Relaxed structures from a DFT study of cyclo[C(CH2CH3)(O)CHCHCHCH] adsorbed on Ir(211)

They can include metastable forms and reference structures, such as a clean host or a free molecule. Learned potentials proposed many of the starting structures, and made any amorphous part.

A slab (C7H9Ir72O), relaxed in rev-vdW-DF2 with the first 36 atoms held:
89
Lattice="10.5678 0 0 -2.1136 10.3543 0 0 0 27.5" pbc="T T F"
Ir 9.511 0.863 6
Ir 7.397 2.589 6
Ir 5.284 4.314 6
Ir 3.17 6.04 6
Ir 1.057 7.766 6
Ir -1.057 9.492 6
Ir 3.523 0 6.788
Ir 1.409 1.726 6.788
Ir -0.705 3.451 6.788
Ir 7.75 5.177 6.788
Ir 5.636 6.903 6.788
Ir 3.523 8.629 6.788
Ir 5.988 0.863 7.575
Ir 3.875 2.589 7.575
Ir 1.761 4.314 7.575
Ir -0.352 6.04 7.575
Ir 8.102 7.766 7.575
Ir 5.988 9.492 7.575
Ir 0 0 8.363
Ir 8.454 1.726 8.363
Ir 6.341 3.451 8.363
Ir 4.227 5.177 8.363
Ir 2.114 6.903 8.363
Ir 0 8.629 8.363
Ir 2.466 0.863 9.151
Ir 0.352 2.589 9.151
Ir 8.806 4.314 9.151
Ir 6.693 6.04 9.151
Ir 4.579 7.766 9.151
Ir 2.466 9.492 9.151
Ir 7.045 0 9.938
Ir 4.932 1.726 9.938
Ir 2.818 3.451 9.938
Ir 0.705 5.177 9.938
Ir -1.409 6.903 9.938
Ir 7.045 8.629 9.938
Ir 9.498 0.847 10.718
Ir 7.384 2.574 10.714
Ir 5.271 4.295 10.717
Ir 3.154 6.02 10.726
Ir 1.04 7.749 10.717
Ir -1.068 9.475 10.714
Ir 5.622 6.882 11.448
Ir 3.505 8.611 11.448
Ir 1.376 1.714 11.498
Ir 9.859 3.416 11.498
Ir 7.742 5.15 11.453
Ir 1.384 10.341 11.453
Ir 5.986 0.876 12.254
Ir 3.861 2.614 12.284
Ir 1.76 4.312 12.293
Ir -0.325 6.031 12.284
Ir 8.115 7.766 12.254
Ir 5.995 9.5 12.251
Ir 8.437 1.721 13.116
Ir 6.329 3.459 13.143
Ir 4.236 5.197 13.121
Ir 2.131 6.915 13.121
Ir 0.009 8.618 13.143
Ir 8.453 10.336 13.116
Ir 2.482 0.814 13.773
Ir 8.755 4.321 13.773
Ir 6.677 6.029 13.776
Ir 4.574 7.759 13.769
Ir 2.458 9.474 13.776
Ir 0.319 2.548 13.854
Ir 4.908 1.631 14.497
Ir 9.071 6.861 14.497
Ir 6.985 8.56 14.502
Ir 4.876 10.282 14.502
Ir 2.803 3.395 14.554
Ir 0.653 5.151 14.554
O 0.02 2.182 15.791
C 2.734 4.335 16.528
C 1.586 5.272 16.528
C 2.229 2.992 16.568
C 0.372 4.508 16.568
C 0.694 3.007 16.726
H 3.736 4.644 16.832
H 1.689 6.315 16.832
H 2.785 2.161 17.009
H -0.554 4.886 17.009
H 0.535 1.415 18.144
C 0.267 2.484 18.11
H 9.735 2.535 18.147
C 0.879 3.228 19.297
H 1.977 3.166 19.295
H 0.605 4.293 19.297
H 0.525 2.794 20.242

A slab (C7H9Ir72O), relaxed in rev-vdW-DF2 with the first 36 atoms held:
89
Lattice="10.5678 0 0 -2.1136 10.3543 0 0 0 27.5" pbc="T T F"
Ir 9.511 0.863 6
Ir 7.397 2.589 6
Ir 5.284 4.314 6
Ir 3.17 6.04 6
Ir 1.057 7.766 6
Ir -1.057 9.492 6
Ir 3.523 0 6.788
Ir 1.409 1.726 6.788
Ir -0.705 3.451 6.788
Ir 7.75 5.177 6.788
Ir 5.636 6.903 6.788
Ir 3.523 8.629 6.788
Ir 5.988 0.863 7.575
Ir 3.875 2.589 7.575
Ir 1.761 4.314 7.575
Ir -0.352 6.04 7.575
Ir 8.102 7.766 7.575
Ir 5.988 9.492 7.575
Ir 0 0 8.363
Ir 8.454 1.726 8.363
Ir 6.341 3.451 8.363
Ir 4.227 5.177 8.363
Ir 2.114 6.903 8.363
Ir 0 8.629 8.363
Ir 2.466 0.863 9.151
Ir 0.352 2.589 9.151
Ir 8.806 4.314 9.151
Ir 6.693 6.04 9.151
Ir 4.579 7.766 9.151
Ir 2.466 9.492 9.151
Ir 7.045 0 9.938
Ir 4.932 1.726 9.938
Ir 2.818 3.451 9.938
Ir 0.705 5.177 9.938
Ir -1.409 6.903 9.938
Ir 7.045 8.629 9.938
Ir 9.494 0.846 10.717
Ir 7.386 2.572 10.714
Ir 5.271 4.299 10.718
Ir 3.157 6.026 10.714
Ir 1.043 7.746 10.717
Ir -1.073 9.471 10.726
Ir 1.391 1.708 11.448
Ir 1.395 10.334 11.448
Ir 9.838 3.438 11.453
Ir 7.716 5.166 11.497
Ir 5.632 6.868 11.497
Ir 3.515 8.601 11.453
Ir 6.002 0.863 12.254
Ir 3.882 2.597 12.251
Ir 1.759 4.327 12.254
Ir -0.366 6.065 12.284
Ir 8.1 7.764 12.293
Ir 6.016 9.483 12.284
Ir 0.018 0.012 13.122
Ir 8.464 1.716 13.143
Ir 6.34 3.433 13.116
Ir 4.209 5.173 13.115
Ir 2.102 6.91 13.143
Ir 0.009 8.649 13.122
Ir 2.461 0.857 13.769
Ir 0.345 2.571 13.776
Ir 8.823 4.265 13.773
Ir 6.661 6 13.849
Ir 4.528 7.773 13.773
Ir 2.45 9.48 13.776
Ir 4.872 1.657 14.502
Ir 2.763 3.379 14.502
Ir 0.682 5.082 14.497
Ir 4.844 10.313 14.498
Ir 9.144 6.847 14.553
Ir 6.992 8.603 14.556
O 6.353 5.635 15.783
C -1.497 7.781 16.531
C 7.924 8.717 16.534
C 8.569 6.437 16.565
C 6.711 7.951 16.571
C 7.032 6.449 16.72
H -0.495 8.089 16.835
H 8.025 9.76 16.838
H 9.133 5.611 17.001
H 5.785 8.325 17.013
H 6.345 3.863 17.567
C 6.605 5.948 18.114
H 5.527 6.16 18.218
H 7.933 4.212 18.282
C 6.861 4.458 18.333
H 7.129 6.555 18.873
H 6.497 4.146 19.322

A slab (C7H9Ir72O), relaxed in rev-vdW-DF2 with the first 36 atoms held:
89
Lattice="10.5678 0 0 -2.1136 10.3543 0 0 0 27.5" pbc="T T F"
Ir 9.511 0.863 6
Ir 7.397 2.589 6
Ir 5.284 4.314 6
Ir 3.17 6.04 6
Ir 1.057 7.766 6
Ir -1.057 9.492 6
Ir 3.523 0 6.788
Ir 1.409 1.726 6.788
Ir -0.705 3.451 6.788
Ir 7.75 5.177 6.788
Ir 5.636 6.903 6.788
Ir 3.523 8.629 6.788
Ir 5.988 0.863 7.575
Ir 3.875 2.589 7.575
Ir 1.761 4.314 7.575
Ir -0.352 6.04 7.575
Ir 8.102 7.766 7.575
Ir 5.988 9.492 7.575
Ir 0 0 8.363
Ir 8.454 1.726 8.363
Ir 6.341 3.451 8.363
Ir 4.227 5.177 8.363
Ir 2.114 6.903 8.363
Ir 0 8.629 8.363
Ir 2.466 0.863 9.151
Ir 0.352 2.589 9.151
Ir 8.806 4.314 9.151
Ir 6.693 6.04 9.151
Ir 4.579 7.766 9.151
Ir 2.466 9.492 9.151
Ir 7.045 0 9.938
Ir 4.932 1.726 9.938
Ir 2.818 3.451 9.938
Ir 0.705 5.177 9.938
Ir -1.409 6.903 9.938
Ir 7.045 8.629 9.938
Ir 9.499 0.849 10.718
Ir 7.385 2.571 10.717
Ir 5.268 4.291 10.713
Ir 3.156 6.022 10.724
Ir 1.037 7.745 10.713
Ir -1.071 9.475 10.717
Ir 1.379 1.718 11.487
Ir 9.862 3.42 11.487
Ir 7.737 5.148 11.454
Ir 5.618 6.882 11.45
Ir 3.506 8.606 11.45
Ir 1.384 10.336 11.454
Ir 5.993 0.873 12.258
Ir 3.854 2.609 12.274
Ir 1.766 4.319 12.28
Ir -0.328 6.024 12.274
Ir 8.111 7.772 12.258
Ir 5.994 9.499 12.258
Ir 8.447 1.727 13.121
Ir 6.321 3.452 13.131
Ir 4.23 5.179 13.108
Ir 2.115 6.906 13.108
Ir 0.004 8.61 13.131
Ir -2.11 10.347 13.121
Ir 2.487 0.817 13.751
Ir 8.758 4.326 13.751
Ir 6.674 6.03 13.773
Ir 4.57 7.755 13.772
Ir 2.459 9.47 13.773
Ir 0.312 2.54 13.954
Ir 4.906 1.624 14.497
Ir 9.065 6.858 14.497
Ir 6.986 8.553 14.501
Ir 4.869 10.281 14.501
Ir 2.892 3.35 14.616
Ir 0.591 5.229 14.616
O 2.278 4.946 15.846
C 0.747 1.945 16.068
C -0.359 2.849 16.068
H 0.64 0.865 16.184
H 9.172 2.529 16.183
C 1.993 2.672 16.427
C 0.107 4.214 16.427
C 1.578 4.09 16.846
H 2.713 2.141 17.06
H -0.557 4.814 17.062
C 1.95 4.544 18.239
H 3.048 4.483 18.333
H 1.677 5.608 18.333
H 1.544 2.65 19.256
C 1.269 3.713 19.328
H 0.173 3.781 19.26
H 1.564 4.067 20.324
